Relaxed crystal structures

Ti2RuSi (F-43m), relaxed in r2SCAN:
{"group": "F-43m", "cell": {"a": 6.111}, "sites": [["Ti", "4a", 0, 0, 0], ["Ti", "4c", 0.25, 0.25, 0.25], ["Ru", "4b", 0.5, 0.5, 0.5], ["Si", "4d", 0.75, 0.75, 0.75]]}

Ti2RuSi (Pmmn), relaxed in r2SCAN:
{"group": "Pmmn", "origin": 2, "cell": {"a": 3.077, "b": 4.097, "c": 9.521}, "sites": [["Ru", "2a", 0.25, 0.25, 0.1674], ["Ti", "2a", 0.25, 0.25, 0.9026], ["Si", "2b", 0.25, 0.75, 0.3305], ["Ti", "2b", 0.25, 0.75, 0.6019]]}

Ti2RuSi (Cmc21), relaxed in r2SCAN:
{"group": "Cmc2_1", "cell": {"a": 3.144, "b": 9.499, "c": 7.873}, "sites": [["Ru", "4a", 0, 0.1338, 0.062], ["Ti", "4a", 0, 0.129, 0.4722], ["Ti", "4a", 0, 0.452, 0.2665], ["Si", "4a", 0, 0.7376, 0.2594]]}

Ti2RuSi (P31m), relaxed in r2SCAN:
{"group": "P31m", "cell": {"a": 7.427, "c": 18.456}, "sites": [["Ti", "3c", 0.7506, 0, 0], ["Si", "3c", 0.3988, 0, 0.0022], ["Ti", "2b", "1/3", "2/3", 0.0678], ["Ti", "3c", 0.2473, 0, 0.1375], ["Si", "3c", 0.6066, 0, 0.1378], ["Ti", "2b", "1/3", "2/3", 0.2072], ["Ti", "3c", 0.7509, 0, 0.2761], ["Si", "3c", 0.3932, 0, 0.2765], ["Ti", "2b", "1/3", "2/3", 0.3458], ["Ti", "3c", 0.2598, 0, 0.4194], ["Si", "3c", 0.6065, 0, 0.4078], ["Ru", "2b", "1/3", "2/3", 0.4847], ["Ru", "1a", 0, 0, 0.5022], ["Ti", "3c", 0.6613, 0, 0.543], ["Ru", "3c", 0.3363, 0, 0.5852], ["Si", "2b", "1/3", "2/3", 0.6331], ["Ti", "1a", 0, 0, 0.6363], ["Ru", "3c", 0.6665, 0, 0.6808], ["Ti", "3c", 0.3403, 0, 0.7258], ["Ru", "2b", "1/3", "2/3", 0.7761], ["Ru", "1a", 0, 0, 0.7732], ["Ti", "3c", 0.6671, 0, 0.8271], ["Ru", "3c", 0.3279, 0, 0.8725], ["Ti", "2b", "1/3", "2/3", 0.9239], ["Si", "1a", 0, 0, 0.9018]]}

Ti2RuSi (Cm), relaxed in r2SCAN:
{"group": "Cm", "cell": {"a": 7.423, "b": 12.857, "c": 24.695, "beta": 95.75}, "sites": [["Ti", "2a", 0.25, 0, 0], ["Ti", "4b", 0.8805, 0.1232, 0], ["Si", "2a", 0.5984, 0, -0.0084], ["Si", "4b", 0.7022, 0.2988, -0.0084], ["Ti", "4b", 0.0192, 0.3333, 0.0462], ["Ti", "2a", 0.788, 0, 0.1011], ["Ti", "4b", 0.1622, 0.1247, 0.1011], ["Si", "2a", 0.4305, 0, 0.0999], ["Si", "4b", 0.3403, 0.3033, 0.0999], ["Ti", "4b", 0.0544, 0.3333, 0.1519], ["Ti", "2a", 0.3212, 0, 0.2036], ["Ti", "4b", 0.9468, 0.1248, 0.2036], ["Si", "2a", 0.6793, 0, 0.2042], ["Si", "4b", 0.7681, 0.3037, 0.2042], ["Ti", "4b", 0.0892, 0.3333, 0.2564], ["Ti", "2a", 0.8572, 0, 0.3083], ["Ti", "4b", 0.2311, 0.1246, 0.3083], ["Si", "2a", 0.4993, 0, 0.309], ["Si", "4b", 0.4104, 0.3037, 0.309], ["Ti", "4b", 0.1239, 0.3333, 0.3606], ["Ti", "2a", 0.3968, 0, 0.4155], ["Ti", "4b", 0.0151, 0.1272, 0.4154], ["Si", "2a", 0.7439, 0, 0.4064], ["Si", "4b", 0.8369, 0.3023, 0.4065], ["Ru", "4b", 0.159, 0.3333, 0.4655], ["Si", "2a", 0.1652, 0, 0.4843], ["Ti", "2a", 0.8316, 0, 0.5073], ["Ti", "4b", 0.8436, 0.3294, 0.5073], ["Ru", "2a", 0.5103, 0, 0.5404], ["Ru", "4b", 0.5208, 0.3369, 0.5404], ["Ti", "2a", 0.199, 0, 0.5852], ["Ti", "4b", 0.1964, 0.3333, 0.578], ["Ru", "2a", 0.8722, 0, 0.6149], ["Ru", "4b", 0.8771, 0.3317, 0.615], ["Ti", "2a", 0.557, 0, 0.653], ["Ti", "4b", 0.5537, 0.3322, 0.653], ["Ru", "2a", 0.2328, 0, 0.6862], ["Ru", "4b", 0.2321, 0.3332, 0.6853], ["Si", "2a", 0.9104, 0, 0.7219], ["Si", "4b", 0.9117, 0.333, 0.7227], ["Ru", "2a", 0.5903, 0, 0.7563], ["Ru", "4b", 0.5887, 0.3343, 0.7563], ["Ti", "2a", 0.2712, 0, 0.7908], ["Ti", "4b", 0.2653, 0.3315, 0.7901], ["Ru", "2a", 0.9453, 0, 0.8251], ["Ru", "4b", 0.9462, 0.3332, 0.8269], ["Ti", "2a", 0.6309, 0, 0.8682], ["Ti", "4b", 0.6243, 0.3354, 0.8682], ["Ru", "2a", 0.3043, 0, 0.8967], ["Ru", "4b", 0.3017, 0.3325, 0.8966], ["Ti", "4b", 0.9827, 0.3333, 0.9367], ["Si", "2a", 0.9783, 0, 0.9238]]}

Ti2RuSi (P31m), relaxed in r2SCAN:
{"group": "P31m", "cell": {"a": 7.417, "c": 21.05}, "sites": [["Ti", "2b", "1/3", "2/3", 0], ["Ti", "3c", 0.7516, 0, 0.0605], ["Si", "3c", 0.392, 0, 0.0616], ["Ti", "2b", "1/3", "2/3", 0.1211], ["Ti", "3c", 0.2494, 0, 0.1853], ["Si", "3c", 0.6013, 0, 0.1785], ["Ti", "2b", "1/3", "2/3", 0.2486], ["Si", "1a", 0, 0, 0.2736], ["Ru", "3c", 0.6662, 0, 0.2918], ["Ti", "3c", 0.3171, 0, 0.3365], ["Ru", "2b", "1/3", "2/3", 0.3723], ["Si", "3c", 0.6633, 0, 0.4139], ["Ru", "3c", 0.3369, 0, 0.4555], ["Ti", "1a", 0, 0, 0.4823], ["Ti", "2b", "1/3", "2/3", 0.4943], ["Ru", "3c", 0.6689, 0, 0.5377], ["Ti", "3c", 0.3335, 0, 0.5784], ["Ru", "1a", 0, 0, 0.6175], ["Ru", "2b", "1/3", "2/3", 0.6232], ["Ti", "3c", 0.6665, 0, 0.6654], ["Ru", "3c", 0.3289, 0, 0.7071], ["Si", "1a", 0, 0, 0.7306], ["Ti", "2b", "1/3", "2/3", 0.7512], ["Ti", "3c", 0.7508, 0, 0.8178], ["Si", "3c", 0.3984, 0, 0.8206], ["Ti", "2b", "1/3", "2/3", 0.8782], ["Ti", "3c", 0.2484, 0, 0.9398], ["Si", "3c", 0.6078, 0, 0.939]]}

Ti2RuSi (R-3m), relaxed in r2SCAN:
{"group": "R-3m", "cell": {"a": 8.028, "c": 19.314}, "sites": [["Si", "3a", 0, 0, 0], ["Si", "9d", 0.5, 0, 0.5], ["Si", "6c", 0, 0, 0.2117], ["Ru", "18h", 0.1182, 0.8818, 0.0967], ["Ti", "18h", 0.7968, 0.2032, 0.0223], ["Ti", "18h", 0.2027, 0.7973, 0.2276]]}

Ti2RuSi (I4/mcm), relaxed in r2SCAN:
{"group": "I4/mcm", "cell": {"a": 9.709, "c": 5.149}, "sites": [["Ti", "16k", 0.0836, 0.2183, 0], ["Si", "8h", 0.1516, 0.6516, 0], ["Ru", "4a", 0, 0, 0.25], ["Ru", "4b", 0, 0.5, 0.25]]}

Ti2RuSi (Cm), relaxed in r2SCAN:
{"group": "Cm", "cell": {"a": 7.483, "b": 12.952, "c": 19.559, "beta": 97.36}, "sites": [["Ru", "2a", 0, 0, 0], ["Ti", "4b", -0.0211, 0.3334, -0.0634], ["Ti", "2a", 0.6954, 0, 0.003], ["Ti", "4b", 0.1545, 0.1528, 0.0041], ["Si", "2a", 0.3645, 0, 0.004], ["Si", "4b", 0.3199, 0.3186, 0.0031], ["Ti", "4b", 0.0242, 0.3329, 0.0713], ["Ti", "2a", 0.2855, 0, 0.133], ["Ti", "4b", 0.9248, 0.12, 0.1317], ["Si", "2a", 0.6426, 0, 0.1364], ["Si", "4b", 0.7485, 0.2982, 0.1379], ["Ti", "4b", 0.0712, 0.3339, 0.2107], ["Si", "2a", 0.0754, 0, 0.2298], ["Ru", "2a", 0.76, 0, 0.2577], ["Ru", "4b", 0.7496, 0.3367, 0.2592], ["Ti", "2a", 0.4303, 0, 0.3017], ["Ti", "4b", 0.4348, 0.331, 0.3016], ["Ru", "2a", 0.1179, 0, 0.3516], ["Ru", "4b", 0.1146, 0.333, 0.3461], ["Ti", "2a", 0.7953, 0, 0.3919], ["Si", "4b", 0.7982, 0.3327, 0.3936], ["Ru", "2a", 0.4788, 0, 0.4367], ["Ru", "4b", 0.4782, 0.333, 0.4365], ["Ti", "2a", 0.1668, 0, 0.4811], ["Ti", "4b", 0.1558, 0.33, 0.479], ["Ru", "2a", 0.8409, 0, 0.5236], ["Ru", "4b", 0.8424, 0.3332, 0.5279], ["Ti", "2a", 0.5262, 0, 0.575], ["Ti", "4b", 0.524, 0.3337, 0.575], ["Ru", "2a", 0.2005, 0, 0.6186], ["Ru", "4b", 0.2084, 0.336, 0.6181], ["Si", "2a", 0.8815, 0, 0.6456], ["Ti", "4b", 0.8885, 0.3333, 0.6668], ["Ti", "2a", 0.6613, 0, 0.7378], ["Ti", "4b", 0.0374, 0.1249, 0.7384], ["Si", "2a", 0.3117, 0, 0.7423], ["Si", "4b", 0.2144, 0.301, 0.7417], ["Ti", "4b", 0.9342, 0.3329, 0.8032], ["Ti", "2a", 0.2029, 0, 0.8739], ["Ti", "4b", 0.8356, 0.1221, 0.8734], ["Si", "2a", 0.5602, 0, 0.867], ["Si", "4b", 0.6536, 0.3023, 0.8677]]}

Ti2RuSi (P31m), no spin, relaxed in r2SCAN:
{"group": "P31m", "cell": {"a": 7.421, "c": 21.067}, "sites": [["Ti", "2b", "1/3", "2/3", 0], ["Ti", "3c", 0.7498, 0, 0.0601], ["Si", "3c", 0.3928, 0, 0.061], ["Ti", "2b", "1/3", "2/3", 0.1235], ["Ti", "3c", 0.2472, 0, 0.1768], ["Si", "3c", 0.5972, 0, 0.19], ["Ti", "2b", "1/3", "2/3", 0.2531], ["Si", "1a", 0, 0, 0.2668], ["Ru", "3c", 0.3445, 0, 0.2949], ["Ti", "3c", 0.6929, 0, 0.3359], ["Ru", "2b", "1/3", "2/3", 0.3746], ["Si", "3c", 0.3364, 0, 0.4154], ["Ru", "3c", 0.6638, 0, 0.4555], ["Ti", "1a", 0, 0, 0.4834], ["Ti", "2b", "1/3", "2/3", 0.4947], ["Ru", "3c", 0.3303, 0, 0.5377], ["Ti", "3c", 0.6652, 0, 0.5788], ["Ru", "1a", 0, 0, 0.6186], ["Ru", "2b", "1/3", "2/3", 0.6217], ["Ti", "3c", 0.3274, 0, 0.6679], ["Ru", "3c", 0.6638, 0, 0.7035], ["Si", "1a", 0, 0, 0.7343], ["Ti", "2b", "1/3", "2/3", 0.7478], ["Ti", "3c", 0.7543, 0, 0.8235], ["Si", "3c", 0.4029, 0, 0.8117], ["Ti", "2b", "1/3", "2/3", 0.8764], ["Ti", "3c", 0.2495, 0, 0.9406], ["Si", "3c", 0.6068, 0, 0.9392]]}

Ti2RuSi (Cmcm), relaxed in r2SCAN:
{"group": "Cmcm", "cell": {"a": 3.086, "b": 18.379, "c": 4.153}, "sites": [["Ti", "4c", 0, 0.0643, 0.25], ["Ti", "4c", 0, 0.6968, 0.25], ["Ru", "4c", 0, 0.4414, 0.25], ["Si", "4c", 0, 0.8368, 0.25]]}
